Relaxed structures: P63/mmc Nb2AlC(0001) on Pm-3m NiAl(111)

7 cells of Nb2AlC(0001) on 4 of NiAl(111), with [1-540] along [10-1]; the film is strained by −1.4% and −1.4% in the plane and +1.2% along its normal. The learned potential PET-MAD placed the film on the substrate, for up to three pairs of terminations. DFT then relaxed up to 6 Å on each side of the interface, with the rest of the substrate held and the rest of the film rigid, and the same atoms of each slab alone.

The interface (42 Al, 14 C, 28 Nb and 28 Ni atoms), relaxed in r2SCAN+rVV10:
112
Lattice="8.0815 0 0 -4.0408 6.9988 0 0 0 38.4" pbc="T T F"
Al 2.017 1.165 7.122
Al 6.057 1.165 7.122
Al -0.004 4.664 7.122
Al 4.037 4.664 7.122
Ni 2.018 3.498 7.932
Ni 6.059 3.498 7.932
Ni -0.002 6.998 7.932
Ni 4.039 6.998 7.932
Al -0.004 2.331 8.623
Al 4.037 2.331 8.623
Al -2.024 5.831 8.623
Al 2.017 5.831 8.623
Ni 2.016 1.164 9.557
Ni 6.057 1.164 9.557
Ni -0.004 4.664 9.557
Ni 4.037 4.664 9.557
Al 2.019 3.498 10.354
Al 6.059 3.498 10.354
Al -0.002 6.997 10.354
Al 4.039 6.997 10.354
Ni -0.002 2.331 11.166
Ni 4.039 2.331 11.166
Ni -2.022 5.831 11.166
Ni 2.019 5.831 11.166
Al 2.018 1.165 12.004
Al 6.059 1.165 12.004
Al -0.002 4.664 12.004
Al 4.038 4.664 12.004
Ni 4.018 0.007 12.826
Ni -2.017 3.509 12.827
Ni 2.009 3.5 12.816
Ni 4.035 6.985 12.827
Al 0.003 2.331 13.629
Al 4.038 2.339 13.632
Al 2.01 5.828 13.629
Al -2.021 5.83 13.66
Ni 2.017 1.159 14.544
Ni 6.065 1.164 14.504
Ni 4.053 4.666 14.541
Ni -0.008 4.674 14.552
Al 2.025 3.501 15.227
Al 6.04 3.476 15.248
Al 0.029 6.994 15.246
Al -0.001 0.03 15.252
Ni 2.087 5.805 16.049
Ni 3.975 2.298 16.063
Ni 0.002 2.414 16.053
Ni -2.022 5.833 16.136
Al 1.613 1.106 17.138
Al 6.06 1.169 17.111
Al 4.31 4.352 17.128
Al 0.152 5.057 17.132
Ni 2.029 3.516 17.545
Ni 3.749 0.395 17.556
Ni -1.527 3.553 17.558
Ni 3.84 6.554 17.56
Nb -2.024 5.85 19.314
Nb -0.298 0.904 19.543
Nb 5.449 2.813 19.548
Nb 0.925 6.828 19.538
Nb 2.619 1.872 19.594
Nb 0.302 3.816 19.598
Nb 3.15 4.861 19.592
C 1.451 0.51 20.741
C 4.905 4.527 20.742
C -0.299 5.507 20.739
C 4.331 1.475 20.816
C -0.906 2.53 20.826
C 2.625 6.541 20.822
C 2.02 3.517 20.852
Nb 3.16 0.156 22.022
Nb -1.469 4.204 22.03
Nb 4.349 6.185 22.028
Nb 6.055 1.182 22.079
Nb 0.853 2.178 22.081
Nb 3.75 3.181 22.079
Nb 1.434 5.187 22.077
Al -0.29 0.851 24.321
Al 2.596 1.851 24.321
Al 5.483 2.851 24.321
Al 0.287 3.85 24.321
Al 3.174 4.85 24.321
Al -2.022 5.85 24.321
Al 0.865 6.85 24.321
Nb 3.174 0.183 26.574
Nb 6.06 1.183 26.574
Nb 0.865 2.182 26.574
Nb 3.751 3.182 26.574
Nb -1.444 4.182 26.574
Nb 1.442 5.182 26.574
Nb 4.328 6.182 26.574
C 1.441 0.516 27.844
C 4.327 1.516 27.844
C -0.868 2.515 27.844
C 2.018 3.515 27.844
C 4.904 4.515 27.844
C -0.291 5.515 27.844
C 2.595 6.515 27.844
Nb -0.29 0.847 29.098
Nb 2.597 1.846 29.098
Nb 5.483 2.846 29.098
Nb 0.288 3.846 29.098
Nb 3.174 4.846 29.098
Nb -2.021 5.846 29.098
Nb 0.865 6.845 29.098
Al 3.182 0.18 31.338
Al 6.068 1.18 31.338
Al 0.873 2.18 31.338
Al 3.759 3.18 31.338
Al -1.436 4.18 31.338
Al 1.45 5.179 31.338
Al 4.337 6.179 31.338

The strained slab of P63/mmc Nb2AlC(0001) alone (14 Al, 14 C and 28 Nb atoms), relaxed in r2SCAN+rVV10:
56
Lattice="8.0815 0 0 -4.0408 6.9988 0 0 0 25.6" pbc="T T F"
Nb -0.281 0.845 6.904
Nb 2.605 1.844 6.904
Nb 5.491 2.844 6.904
Nb 0.296 3.844 6.904
Nb 3.182 4.844 6.904
Nb -2.013 5.844 6.904
Nb 0.873 6.843 6.904
C 1.442 0.51 8.114
C 4.329 1.51 8.114
C -0.867 2.51 8.114
C 2.02 3.509 8.114
C 4.906 4.509 8.114
C -0.289 5.509 8.114
C 2.597 6.509 8.114
Nb 3.16 0.176 9.386
Nb 6.046 1.176 9.386
Nb 0.851 2.176 9.386
Nb 3.737 3.176 9.386
Nb -1.458 4.176 9.386
Nb 1.428 5.176 9.386
Nb 4.314 6.175 9.386
Al -0.291 0.848 11.655
Al 2.595 1.848 11.655
Al 5.481 2.847 11.655
Al 0.286 3.847 11.655
Al 3.172 4.847 11.655
Al -2.023 5.847 11.655
Al 0.863 6.847 11.655
Nb 3.172 0.18 13.908
Nb 6.059 1.179 13.908
Nb 0.864 2.179 13.908
Nb 3.75 3.179 13.908
Nb -1.445 4.179 13.908
Nb 1.441 5.179 13.908
Nb 4.327 6.179 13.908
C 1.439 0.513 15.178
C 4.326 1.512 15.178
C -0.87 2.512 15.178
C 2.017 3.512 15.178
C 4.903 4.512 15.178
C -0.292 5.512 15.178
C 2.594 6.512 15.178
Nb -0.291 0.843 16.432
Nb 2.595 1.843 16.432
Nb 5.481 2.843 16.432
Nb 0.286 3.843 16.432
Nb 3.172 4.843 16.432
Nb -2.023 5.843 16.432
Nb 0.863 6.842 16.432
Al 3.181 0.177 18.672
Al 6.067 1.177 18.672
Al 0.872 2.177 18.672
Al 3.758 3.177 18.672
Al -1.437 4.176 18.672
Al 1.449 5.176 18.672
Al 4.335 6.176 18.672

The interface (42 Al, 14 C, 28 Nb and 28 Ni atoms), relaxed in r2SCAN+rVV10:
112
Lattice="8.0815 0 0 -4.0408 6.9988 0 0 0 38.4" pbc="T T F"
Ni 0.001 2.332 7.097
Ni 4.042 2.332 7.097
Ni -2.019 5.831 7.097
Ni 2.022 5.831 7.097
Al 2.02 1.166 7.609
Al 6.061 1.166 7.609
Al 0 4.665 7.609
Al 4.041 4.665 7.609
Ni 0.001 0 8.444
Ni 4.041 0 8.444
Ni -2.02 3.499 8.444
Ni 2.021 3.499 8.444
Al -0.001 2.332 9.353
Al 4.04 2.332 9.353
Al -2.021 5.832 9.353
Al 2.019 5.832 9.353
Ni 2.018 1.165 10.145
Ni 6.059 1.165 10.145
Ni -0.002 4.664 10.145
Ni 4.039 4.664 10.145
Al 4.04 -0.001 10.939
Al 8.081 -0.001 10.939
Al 2.02 3.499 10.939
Al 6.06 3.499 10.939
Ni 0.001 2.333 11.79
Ni 4.042 2.333 11.79
Ni -2.019 5.833 11.79
Ni 2.022 5.833 11.79
Al 2.024 1.166 12.565
Al 6.064 1.196 12.609
Al -0.021 4.649 12.609
Al 4.07 4.654 12.602
Ni 0.032 0.035 13.445
Ni 4.008 0.012 13.443
Ni 2.033 3.457 13.443
Ni -2.018 3.504 13.607
Al 2.027 5.834 14.089
Al 4.07 2.327 14.337
Al -0.001 2.358 14.338
Al -2.026 5.819 14.337
Ni 2.026 1.169 14.952
Ni 6.103 1.169 15.072
Ni 4.036 4.645 15.063
Ni -0.009 4.688 15.078
Al 3.977 0.041 15.937
Al 0.076 0.051 15.935
Al 2.047 3.421 15.935
Al -2.021 3.507 16.167
Ni 2.032 5.834 16.303
Ni -0.094 2.3 17.187
Ni 4.058 2.448 17.236
Ni -1.911 5.787 17.198
Al 5.98 0.831 17.444
Al 2.026 1.177 17.397
Al 0.353 4.758 17.445
Al 3.814 4.922 17.439
Nb 3.782 0.81 19.501
Nb 1.447 2.875 19.512
Nb -3.208 6.817 19.491
Nb 2.023 5.838 19.553
Nb 6.664 1.889 19.678
Nb 4.361 3.795 19.675
Nb -0.911 4.843 19.68
C 5.488 0.512 20.838
C 0.314 1.52 20.805
C 3.16 2.474 20.801
C 0.859 4.519 20.845
C 3.739 5.5 20.839
C -1.478 6.53 20.805
C -2.027 3.517 20.924
Nb 7.206 0.176 22.096
Nb 2.002 1.183 22.067
Nb 4.875 2.166 22.119
Nb -0.283 3.177 22.128
Nb 2.578 4.174 22.101
Nb -2.619 5.2 22.121
Nb 0.272 6.194 22.098
Al 3.744 0.849 24.366
Al 6.63 1.849 24.366
Al 1.435 2.849 24.366
Al 4.321 3.849 24.366
Al -0.874 4.848 24.366
Al 2.012 5.848 24.366
Al -3.183 6.848 24.366
Nb 7.208 0.181 26.619
Nb 2.013 1.181 26.619
Nb 4.899 2.18 26.619
Nb -0.296 3.18 26.619
Nb 2.59 4.18 26.619
Nb -2.605 5.18 26.619
Nb 0.281 6.18 26.619
C 5.475 0.514 27.889
C 0.28 1.514 27.889
C 3.166 2.513 27.889
C 6.052 3.513 27.889
C 0.857 4.513 27.889
C 3.743 5.513 27.889
C -1.452 6.513 27.889
Nb 3.744 0.844 29.143
Nb 6.63 1.844 29.143
Nb 1.435 2.844 29.143
Nb 4.322 3.844 29.143
Nb -0.874 4.844 29.143
Nb 2.013 5.844 29.143
Nb -3.183 6.843 29.143
Al 7.216 0.178 31.384
Al 2.021 1.178 31.384
Al 4.907 2.178 31.384
Al -0.288 3.178 31.384
Al 2.598 4.178 31.384
Al -2.597 5.177 31.384
Al 0.289 6.177 31.384

The interface (42 Al, 14 C, 28 Nb and 28 Ni atoms), relaxed in r2SCAN+rVV10:
112
Lattice="8.0815 0 0 -4.0408 6.9988 0 0 0 38.4" pbc="T T F"
Al 2.017 1.165 7.336
Al 6.057 1.165 7.336
Al -0.004 4.664 7.336
Al 4.037 4.664 7.336
Ni 2.018 3.498 8.145
Ni 6.059 3.498 8.145
Ni -0.002 6.998 8.145
Ni 4.039 6.998 8.145
Al -0.004 2.331 8.836
Al 4.037 2.331 8.836
Al -2.024 5.831 8.836
Al 2.017 5.831 8.836
Ni 2.016 1.164 9.771
Ni 6.057 1.164 9.771
Ni -0.004 4.664 9.771
Ni 4.037 4.664 9.771
Al 2.019 3.498 10.567
Al 6.059 3.498 10.567
Al -0.002 6.997 10.567
Al 4.039 6.997 10.567
Ni -0.002 2.331 11.38
Ni 4.039 2.331 11.38
Ni -2.022 5.831 11.38
Ni 2.019 5.831 11.38
Al 2.018 1.165 12.217
Al 6.059 1.165 12.217
Al -0.002 4.664 12.217
Al 4.038 4.664 12.217
Ni 6.048 3.5 13.012
Ni 4.043 0.012 13.066
Ni 2.005 3.516 13.063
Ni 4.034 6.993 13.071
Al -0.004 2.317 13.86
Al 4.02 2.345 13.857
Al -2.003 5.841 13.86
Al 2.015 5.834 13.887
Ni 6.004 1.149 14.684
Ni 2.018 1.169 14.713
Ni 0.041 4.62 14.683
Ni 4.057 4.724 14.682
Al -2.016 3.496 15.401
Al -0.008 0.025 15.544
Al 2.047 3.496 15.54
Al -0.018 6.978 15.543
Ni -0.042 2.298 16.312
Ni 4.037 2.404 16.309
Ni -1.958 5.797 16.308
Ni 2.016 5.836 16.464
Al 5.84 1.14 17.113
Al 0.138 4.488 17.121
Al 4.123 4.872 17.116
Al 2.026 1.165 17.164
Ni 6.056 3.501 17.718
Ni 7.838 0.349 18.032
Ni 2.43 3.537 18.033
Ni -0.187 6.619 18.033
Al 2.023 5.835 19.088
Al 3.554 1.524 19.408
Al 0.929 2.325 19.395
Al -2.49 6.639 19.394
Al 6.404 1.883 19.517
Al 4.479 3.993 19.515
Al -0.817 4.612 19.515
Nb 7.233 0.152 21.542
Nb 2.55 4.134 21.535
Nb 0.259 6.206 21.54
Nb 1.997 1.166 21.739
Nb 4.875 2.187 21.73
Nb -0.323 3.138 21.724
Nb -2.592 5.168 21.719
C 5.497 0.479 22.858
C 0.264 1.471 22.942
C 3.15 2.516 22.939
C 0.856 4.522 22.854
C 3.718 5.479 22.859
C -1.423 6.495 22.937
C 6.053 3.496 22.977
Nb 2.026 5.823 24.117
Nb 3.771 0.819 24.18
Nb 6.64 1.801 24.192
Nb 1.441 2.84 24.18
Nb 4.313 3.834 24.189
Nb -0.842 4.834 24.177
Nb -3.181 6.808 24.181
Al 7.21 0.164 26.435
Al 2.015 1.164 26.435
Al 4.901 2.164 26.435
Al -0.294 3.164 26.435
Al 2.592 4.163 26.435
Al -2.603 5.163 26.435
Al 0.283 6.163 26.435
Nb 3.747 0.83 28.686
Nb 6.633 1.83 28.686
Nb 1.438 2.83 28.686
Nb 4.324 3.829 28.686
Nb -0.871 4.829 28.686
Nb 2.015 5.829 28.686
Nb -3.18 6.829 28.686
C 5.477 0.495 29.979
C 0.281 1.494 29.979
C 3.167 2.494 29.979
C 6.054 3.494 29.979
C 0.859 4.494 29.979
C 3.745 5.494 29.979
C -1.45 6.494 29.979
Nb 7.207 0.163 31.16
Nb 2.012 1.163 31.16
Nb 4.898 2.162 31.16
Nb -0.297 3.162 31.16
Nb 2.589 4.162 31.16
Nb -2.606 5.162 31.16
Nb 0.28 6.162 31.16

The strained slab of P63/mmc Nb2AlC(0001) alone (14 Al, 14 C and 28 Nb atoms), relaxed in r2SCAN+rVV10:
56
Lattice="8.0815 0 0 -4.0408 6.9988 0 0 0 25.6" pbc="T T F"
Al 3.754 0.835 6.931
Al 6.64 1.834 6.931
Al 1.445 2.834 6.931
Al 4.331 3.834 6.931
Al -0.864 4.834 6.931
Al 2.022 5.834 6.931
Al -3.173 6.834 6.931
Nb 7.191 0.17 9.166
Nb 1.996 1.17 9.165
Nb 4.882 2.17 9.165
Nb -0.313 3.17 9.165
Nb 2.573 4.17 9.166
Nb -2.622 5.169 9.165
Nb 0.264 6.169 9.166
C 5.476 0.5 10.433
C 0.28 1.5 10.433
C 3.167 2.5 10.433
C 6.053 3.5 10.433
C 0.858 4.499 10.433
C 3.744 5.499 10.433
C -1.451 6.499 10.433
Nb 3.757 0.828 11.694
Nb 6.644 1.827 11.694
Nb 1.448 2.827 11.694
Nb 4.335 3.827 11.694
Nb -0.861 4.827 11.694
Nb 2.026 5.827 11.694
Nb -3.17 6.826 11.694
Al 7.211 0.165 13.947
Al 2.016 1.165 13.947
Al 4.902 2.165 13.947
Al -0.293 3.165 13.947
Al 2.593 4.165 13.947
Al -2.602 5.165 13.947
Al 0.284 6.164 13.947
Nb 3.748 0.831 16.198
Nb 6.634 1.831 16.198
Nb 1.439 2.831 16.198
Nb 4.325 3.831 16.198
Nb -0.87 4.83 16.198
Nb 2.016 5.83 16.198
Nb -3.179 6.83 16.198
C 5.478 0.496 17.491
C 0.283 1.496 17.491
C 3.169 2.495 17.491
C 6.055 3.495 17.491
C 0.86 4.495 17.491
C 3.746 5.495 17.491
C -1.449 6.495 17.491
Nb 7.209 0.164 18.672
Nb 2.014 1.164 18.672
Nb 4.9 2.163 18.672
Nb -0.295 3.163 18.672
Nb 2.591 4.163 18.672
Nb -2.604 5.163 18.672
Nb 0.282 6.163 18.672
